Relaxed structures from a DFT study of Si(CH3)2(N(C(CH3)(NCH(CH3)2))(CH(CH3)2)) adsorbed on Cu(111)

They can include metastable forms and reference structures, such as a clean host or a free molecule. Learned potentials proposed many of the starting structures, and made any amorphous part.

A slab (C10Cu100H23N2Si), relaxed in rev-vdW-DF2 with the first 50 atoms held:
136
Lattice="12.7551 0 0 -6.3776 11.0463 0 0 0 25" pbc="T T F"
Cu 1.275 0.736 6
Cu 3.826 0.736 6
Cu 6.378 0.736 6
Cu 8.929 0.736 6
Cu 11.48 0.736 6
Cu 0 2.946 6
Cu 2.551 2.946 6
Cu 5.102 2.946 6
Cu 7.653 2.946 6
Cu 10.204 2.946 6
Cu -1.276 5.155 6
Cu 1.275 5.155 6
Cu 3.826 5.155 6
Cu 6.378 5.155 6
Cu 8.929 5.155 6
Cu -2.551 7.364 6
Cu 0 7.364 6
Cu 2.551 7.364 6
Cu 5.102 7.364 6
Cu 7.653 7.364 6
Cu -3.827 9.573 6
Cu -1.276 9.573 6
Cu 1.275 9.573 6
Cu 3.826 9.573 6
Cu 6.378 9.573 6
Cu 0 0 8.083
Cu 2.551 0 8.083
Cu 5.102 0 8.083
Cu 7.653 0 8.083
Cu 10.204 0 8.083
Cu -1.276 2.209 8.083
Cu 1.276 2.209 8.083
Cu 3.826 2.209 8.083
Cu 6.378 2.209 8.083
Cu 8.929 2.209 8.083
Cu -2.551 4.418 8.083
Cu 0 4.418 8.083
Cu 2.551 4.418 8.083
Cu 5.102 4.418 8.083
Cu 7.653 4.418 8.083
Cu -3.827 6.628 8.083
Cu -1.276 6.628 8.083
Cu 1.275 6.628 8.083
Cu 3.826 6.628 8.083
Cu 6.378 6.628 8.083
Cu -5.102 8.837 8.083
Cu -2.551 8.837 8.083
Cu 0 8.837 8.083
Cu 2.551 8.837 8.083
Cu 5.102 8.837 8.083
Cu 5.094 1.476 10.141
Cu 7.649 1.479 10.15
Cu 10.199 1.48 10.143
Cu 1.271 3.68 10.125
Cu 6.374 3.687 10.144
Cu 8.923 3.689 10.147
Cu -2.559 5.895 10.146
Cu 5.099 5.89 10.143
Cu 7.649 5.891 10.147
Cu -3.835 8.108 10.145
Cu -1.284 8.104 10.146
Cu 1.271 8.105 10.148
Cu 3.826 8.104 10.142
Cu 6.377 8.102 10.135
Cu -2.554 10.316 10.141
Cu -0.004 10.311 10.15
Cu 5.095 10.317 10.134
Cu 0.022 1.47 10.215
Cu 2.518 1.475 10.219
Cu -1.268 3.678 10.156
Cu 3.804 3.676 10.154
Cu 0 5.888 10.152
Cu 2.543 5.89 10.153
Cu -5.103 10.35 10.195
Cu 2.544 10.315 10.15
Cu 3.834 0.738 12.195
Cu 6.375 0.742 12.203
Cu 8.915 0.744 12.217
Cu 11.447 0.744 12.185
Cu 0.007 2.982 12.245
Cu 5.09 2.958 12.184
Cu 7.641 2.954 12.215
Cu 10.188 2.954 12.199
Cu 1.264 5.149 12.222
Cu -1.305 5.176 12.201
Cu 3.838 5.169 12.205
Cu 6.371 5.16 12.219
Cu 8.915 5.162 12.22
Cu -2.561 7.37 12.216
Cu -0.01 7.372 12.2
Cu 2.544 7.374 12.196
Cu 5.09 7.362 12.211
Cu 7.643 7.364 12.199
Cu -3.813 9.573 12.188
Cu -1.276 9.577 12.216
Cu 1.266 9.579 12.217
Cu 3.807 9.576 12.209
Cu 6.344 9.556 12.15
Cu 2.52 2.991 12.268
Cu 1.276 0.749 12.555
H 6.483 9.966 14.088
Si 1.247 3.575 14.396
H 4.76 1.329 14.562
N 1.274 0.507 14.651
H 0.946 6.023 14.711
H -0.959 2.309 14.795
H 3.969 3.734 14.848
H 2.642 5.637 15.049
H -4.003 9.095 14.961
C -5.818 10.312 15.048
H -1.076 4.056 15.102
N 2.414 2.451 15.235
C -0.426 3.173 15.208
C 1.612 5.276 15.172
H 7.258 8.196 15.279
H 5.85 2.444 15.406
H 11.413 0.236 15.459
C 2.033 1.158 15.503
C 4.881 1.928 15.48
C -4.958 9.129 15.51
C 3.766 2.966 15.618
C 5.728 10.581 15.945
H 5.187 9.638 16.113
H 1.36 5.234 16.246
H 4.935 1.243 16.338
H -0.241 2.999 16.285
H -4.748 9.134 16.588
H -3.182 10.807 16.686
C 2.466 0.57 16.829
H 6.003 10.995 16.927
C 3.849 3.667 16.983
H 4.753 4.295 17.002
H 2.985 4.312 17.174
H 1.6 0.145 17.348
H 2.9 1.333 17.476
H 3.937 2.952 17.814

A slab (C10Cu100H23N2Si), relaxed in rev-vdW-DF2 with the first 50 atoms held:
136
Lattice="12.7551 0 0 -6.3776 11.0463 0 0 0 25" pbc="T T F"
Cu 1.275 0.736 6
Cu 3.826 0.736 6
Cu 6.378 0.736 6
Cu 8.929 0.736 6
Cu 11.48 0.736 6
Cu 0 2.946 6
Cu 2.551 2.946 6
Cu 5.102 2.946 6
Cu 7.653 2.946 6
Cu 10.204 2.946 6
Cu -1.276 5.155 6
Cu 1.275 5.155 6
Cu 3.826 5.155 6
Cu 6.378 5.155 6
Cu 8.929 5.155 6
Cu -2.551 7.364 6
Cu 0 7.364 6
Cu 2.551 7.364 6
Cu 5.102 7.364 6
Cu 7.653 7.364 6
Cu -3.827 9.573 6
Cu -1.276 9.573 6
Cu 1.275 9.573 6
Cu 3.826 9.573 6
Cu 6.378 9.573 6
Cu 0 0 8.083
Cu 2.551 0 8.083
Cu 5.102 0 8.083
Cu 7.653 0 8.083
Cu 10.204 0 8.083
Cu -1.276 2.209 8.083
Cu 1.276 2.209 8.083
Cu 3.826 2.209 8.083
Cu 6.378 2.209 8.083
Cu 8.929 2.209 8.083
Cu -2.551 4.418 8.083
Cu 0 4.418 8.083
Cu 2.551 4.418 8.083
Cu 5.102 4.418 8.083
Cu 7.653 4.418 8.083
Cu -3.827 6.628 8.083
Cu -1.276 6.628 8.083
Cu 1.275 6.628 8.083
Cu 3.826 6.628 8.083
Cu 6.378 6.628 8.083
Cu -5.102 8.837 8.083
Cu -2.551 8.837 8.083
Cu 0 8.837 8.083
Cu 2.551 8.837 8.083
Cu 5.102 8.837 8.083
Cu -0.007 1.476 10.15
Cu 2.549 1.471 10.142
Cu 5.105 1.476 10.143
Cu 7.649 1.474 10.145
Cu 10.197 1.472 10.15
Cu -1.279 3.684 10.15
Cu 1.27 3.683 10.149
Cu 8.922 3.687 10.141
Cu -2.556 5.89 10.141
Cu -0.005 5.896 10.146
Cu 5.101 5.896 10.125
Cu -1.284 8.104 10.145
Cu 1.271 8.105 10.147
Cu -5.111 10.312 10.134
Cu -2.551 10.31 10.134
Cu 0.001 10.313 10.147
Cu 2.545 10.31 10.149
Cu 5.095 10.31 10.143
Cu 3.826 3.688 10.15
Cu 6.373 3.705 10.153
Cu 2.553 5.894 10.151
Cu 7.637 5.918 10.216
Cu -3.86 8.081 10.196
Cu 3.837 8.095 10.16
Cu 6.394 8.082 10.215
Cu -3.826 9.612 12.147
Cu 3.824 0.749 12.208
Cu 6.372 0.739 12.219
Cu 8.918 0.742 12.217
Cu 11.467 0.743 12.218
Cu 1.265 0.752 12.207
Cu 2.539 2.945 12.196
Cu 5.098 2.928 12.201
Cu 7.637 2.95 12.188
Cu 10.199 2.943 12.202
Cu -0.009 2.95 12.217
Cu 8.933 5.147 12.193
Cu -1.277 5.154 12.215
Cu 1.266 5.159 12.205
Cu 3.821 5.165 12.212
Cu 5.085 7.339 12.25
Cu -2.54 7.353 12.189
Cu -0.006 7.369 12.216
Cu 2.525 7.376 12.204
Cu -1.277 9.582 12.196
Cu 1.267 9.58 12.22
Cu 3.816 9.58 12.202
Cu 6.357 9.597 12.186
Cu 6.324 5.162 12.265
Cu 7.657 7.362 12.57
H -4.136 9.354 14.086
Si 5.335 5.899 14.413
H 9.125 4.181 14.591
H 3.103 4.845 14.702
N 7.917 7.516 14.664
H 6.666 3.52 14.848
H 5.202 8.444 14.793
H -2.168 7.904 14.939
H 4.335 3.617 15.038
C -4.168 8.785 15.048
H 3.674 7.596 15.117
C 4.087 4.679 15.171
C 4.769 7.529 15.214
H -2.205 9.649 15.244
N 6.898 5.516 15.272
H 8.767 2.632 15.376
C 8.677 3.723 15.49
C 7.793 6.527 15.52
C -2.701 8.696 15.489
H 6.753 9.865 15.493
C 7.199 4.096 15.63
C -5.028 9.661 15.96
H -4.522 10.626 16.116
H 3.977 4.902 16.246
H 5.024 7.477 16.288
H 9.276 4.016 16.364
H -2.578 8.524 16.567
H -3.133 6.298 16.664
C 8.551 6.474 16.83
H -5.208 9.208 16.946
H 6.68 2.527 17.017
C 6.652 3.628 16.986
H 5.617 3.945 17.149
H 8.451 7.43 17.357
H 8.157 5.693 17.482
H 7.26 3.99 17.828

A slab (C10Cu100H23N2Si), relaxed in rev-vdW-DF2 with the first 50 atoms held:
136
Lattice="12.7551 0 0 -6.3776 11.0463 0 0 0 25" pbc="T T F"
Cu 1.275 0.736 6
Cu 3.826 0.736 6
Cu 6.378 0.736 6
Cu 8.929 0.736 6
Cu 11.48 0.736 6
Cu 0 2.946 6
Cu 2.551 2.946 6
Cu 5.102 2.946 6
Cu 7.653 2.946 6
Cu 10.204 2.946 6
Cu -1.276 5.155 6
Cu 1.275 5.155 6
Cu 3.826 5.155 6
Cu 6.378 5.155 6
Cu 8.929 5.155 6
Cu -2.551 7.364 6
Cu 0 7.364 6
Cu 2.551 7.364 6
Cu 5.102 7.364 6
Cu 7.653 7.364 6
Cu -3.827 9.573 6
Cu -1.276 9.573 6
Cu 1.275 9.573 6
Cu 3.826 9.573 6
Cu 6.378 9.573 6
Cu 0 0 8.083
Cu 2.551 0 8.083
Cu 5.102 0 8.083
Cu 7.653 0 8.083
Cu 10.204 0 8.083
Cu -1.276 2.209 8.083
Cu 1.276 2.209 8.083
Cu 3.826 2.209 8.083
Cu 6.378 2.209 8.083
Cu 8.929 2.209 8.083
Cu -2.551 4.418 8.083
Cu 0 4.418 8.083
Cu 2.551 4.418 8.083
Cu 5.102 4.418 8.083
Cu 7.653 4.418 8.083
Cu -3.827 6.628 8.083
Cu -1.276 6.628 8.083
Cu 1.275 6.628 8.083
Cu 3.826 6.628 8.083
Cu 6.378 6.628 8.083
Cu -5.102 8.837 8.083
Cu -2.551 8.837 8.083
Cu 0 8.837 8.083
Cu 2.551 8.837 8.083
Cu 5.102 8.837 8.083
Cu -0.002 1.478 10.141
Cu 2.547 1.474 10.15
Cu 5.095 1.477 10.149
Cu 7.646 1.479 10.133
Cu 1.267 3.685 10.142
Cu 3.823 3.688 10.15
Cu 6.373 3.688 10.143
Cu -2.557 5.89 10.125
Cu 2.547 5.894 10.145
Cu 5.098 5.896 10.149
Cu 1.274 8.096 10.143
Cu 3.823 8.097 10.147
Cu 6.37 8.102 10.147
Cu -5.109 10.311 10.147
Cu -2.555 10.313 10.149
Cu 0 10.312 10.142
Cu 2.55 10.309 10.134
Cu 5.095 10.315 10.145
Cu 10.204 1.511 10.195
Cu -1.308 3.682 10.217
Cu 8.952 3.676 10.215
Cu -0.023 5.883 10.154
Cu 7.663 5.884 10.16
Cu -3.828 8.097 10.151
Cu -1.281 8.098 10.151
Cu 8.894 0.715 12.145
Cu 1.275 0.737 12.215
Cu 3.817 0.741 12.217
Cu 6.357 0.737 12.207
Cu 11.494 0.731 12.189
Cu 0.007 2.945 12.194
Cu 2.549 2.951 12.203
Cu 5.089 2.952 12.218
Cu 7.621 2.951 12.185
Cu 1.262 5.166 12.189
Cu 3.816 5.161 12.217
Cu 6.366 5.16 12.203
Cu -2.563 7.363 12.212
Cu 0.012 7.375 12.201
Cu 2.545 7.367 12.219
Cu 5.091 7.368 12.22
Cu 7.629 7.38 12.204
Cu -3.835 9.579 12.205
Cu -1.282 9.583 12.196
Cu 1.263 9.568 12.208
Cu 3.818 9.569 12.196
Cu 6.37 9.575 12.216
Cu -1.311 5.195 12.266
Cu 8.941 5.181 12.251
Cu 10.204 2.94 12.572
H 8.945 1.104 14.08
Si -2.444 5.672 14.416
H 0.917 3.226 14.591
N 10.187 2.627 14.664
H -2.637 8.132 14.708
H 8.038 4.522 14.797
H 11.179 0.118 14.943
H 0.283 5.69 14.852
C 9.419 1.414 15.044
H -0.958 7.673 15.04
H 8.011 6.271 15.112
C 8.614 5.356 15.215
C -2.003 7.36 15.175
H 3.268 10.327 15.237
N -1.34 4.504 15.277
H 2.09 4.296 15.377
C 10.224 0.185 15.488
H 7.566 2.465 15.48
C -1.775 3.225 15.524
C 1.096 3.839 15.491
C 0.045 4.942 15.633
C 8.227 1.723 15.95
H 7.642 0.803 16.104
H 8.784 5.166 16.291
H -2.248 7.344 16.252
H 1.135 3.172 16.364
H 10.428 0.161 16.566
H -0.674 1.751 16.673
C -1.359 2.593 16.836
H 8.525 2.106 16.938
C 0.184 5.648 16.989
H 1.156 6.165 17.02
H -0.601 6.394 17.152
H 10.514 2.205 17.359
H -0.88 3.324 17.49
H 0.167 4.94 17.831

A slab (C10Cu100H23N2Si), relaxed in rev-vdW-DF2 with the first 50 atoms held:
136
Lattice="12.7551 0 0 -6.3776 11.0463 0 0 0 25" pbc="T T F"
Cu 1.275 0.736 6
Cu 3.826 0.736 6
Cu 6.378 0.736 6
Cu 8.929 0.736 6
Cu 11.48 0.736 6
Cu 0 2.946 6
Cu 2.551 2.946 6
Cu 5.102 2.946 6
Cu 7.653 2.946 6
Cu 10.204 2.946 6
Cu -1.276 5.155 6
Cu 1.275 5.155 6
Cu 3.826 5.155 6
Cu 6.378 5.155 6
Cu 8.929 5.155 6
Cu -2.551 7.364 6
Cu 0 7.364 6
Cu 2.551 7.364 6
Cu 5.102 7.364 6
Cu 7.653 7.364 6
Cu -3.827 9.573 6
Cu -1.276 9.573 6
Cu 1.275 9.573 6
Cu 3.826 9.573 6
Cu 6.378 9.573 6
Cu 0 0 8.083
Cu 2.551 0 8.083
Cu 5.102 0 8.083
Cu 7.653 0 8.083
Cu 10.204 0 8.083
Cu -1.276 2.209 8.083
Cu 1.276 2.209 8.083
Cu 3.826 2.209 8.083
Cu 6.378 2.209 8.083
Cu 8.929 2.209 8.083
Cu -2.551 4.418 8.083
Cu 0 4.418 8.083
Cu 2.551 4.418 8.083
Cu 5.102 4.418 8.083
Cu 7.653 4.418 8.083
Cu -3.827 6.628 8.083
Cu -1.276 6.628 8.083
Cu 1.275 6.628 8.083
Cu 3.826 6.628 8.083
Cu 6.378 6.628 8.083
Cu -5.102 8.837 8.083
Cu -2.551 8.837 8.083
Cu 0 8.837 8.083
Cu 2.551 8.837 8.083
Cu 5.102 8.837 8.083
Cu -0.009 1.478 10.149
Cu 2.544 1.479 10.139
Cu 10.201 1.474 10.147
Cu -1.279 3.688 10.145
Cu 1.272 3.689 10.145
Cu 8.916 3.683 10.142
Cu -0.005 5.896 10.148
Cu 2.55 5.89 10.143
Cu 7.643 5.891 10.133
Cu -3.831 8.098 10.143
Cu -1.275 8.101 10.142
Cu 1.27 8.104 10.149
Cu 3.821 8.104 10.145
Cu 6.372 8.107 10.14
Cu -5.107 10.31 10.147
Cu -2.551 10.307 10.134
Cu -0.004 10.316 10.143
Cu 2.544 10.313 10.148
Cu 5.103 1.508 10.194
Cu 7.651 1.494 10.164
Cu 3.852 3.668 10.203
Cu 6.348 3.673 10.196
Cu -2.566 5.888 10.157
Cu 5.115 5.882 10.162
Cu 5.097 10.314 10.153
Cu 3.799 0.71 12.146
Cu 1.254 0.737 12.199
Cu 6.387 0.73 12.188
Cu 8.925 0.742 12.207
Cu 11.469 0.742 12.222
Cu 10.206 2.949 12.199
Cu -0.014 2.953 12.217
Cu 2.519 2.955 12.192
Cu -1.285 5.161 12.208
Cu 1.262 5.164 12.212
Cu 3.812 5.175 12.192
Cu 8.912 5.158 12.211
Cu -2.556 7.375 12.197
Cu -0.009 7.369 12.217
Cu 2.538 7.375 12.201
Cu 5.101 7.377 12.193
Cu 7.638 7.39 12.19
Cu -3.84 9.57 12.208
Cu -1.282 9.571 12.202
Cu 1.269 9.577 12.217
Cu 3.817 9.579 12.216
Cu 6.365 9.582 12.22
Cu 7.645 2.975 12.253
Cu 6.399 5.162 12.266
Cu 5.076 2.953 12.571
H 4.171 0.91 14.082
Si 7.324 4.466 14.424
H 3.491 6.076 14.583
N 4.804 2.77 14.667
H 9.52 5.59 14.706
H 7.549 1.929 14.8
H 2.146 2.284 14.938
H 5.925 6.801 14.859
C 4.177 1.478 15.044
H 8.251 6.783 15.033
H 9.044 2.833 15.129
H 2.248 0.54 15.232
C 7.947 2.858 15.223
C 8.531 5.73 15.175
N 5.751 4.799 15.285
H 3.801 7.63 15.378
H 6.048 0.462 15.494
C 2.708 1.509 15.484
C 4.886 3.762 15.525
C 3.918 6.541 15.488
C 5.405 6.21 15.638
C 5.067 0.633 15.959
H -1.784 10.699 16.117
H 7.688 2.899 16.297
H 8.649 5.52 16.252
H 3.32 6.228 16.355
H 2.577 1.669 16.562
H 3.037 3.924 16.648
C 4.113 3.79 16.827
H 5.23 1.096 16.944
C 5.93 6.694 16.997
H 5.884 7.794 17.024
H 6.969 6.395 17.17
H 4.244 2.841 17.359
H 4.47 4.588 17.48
H 5.321 6.323 17.834
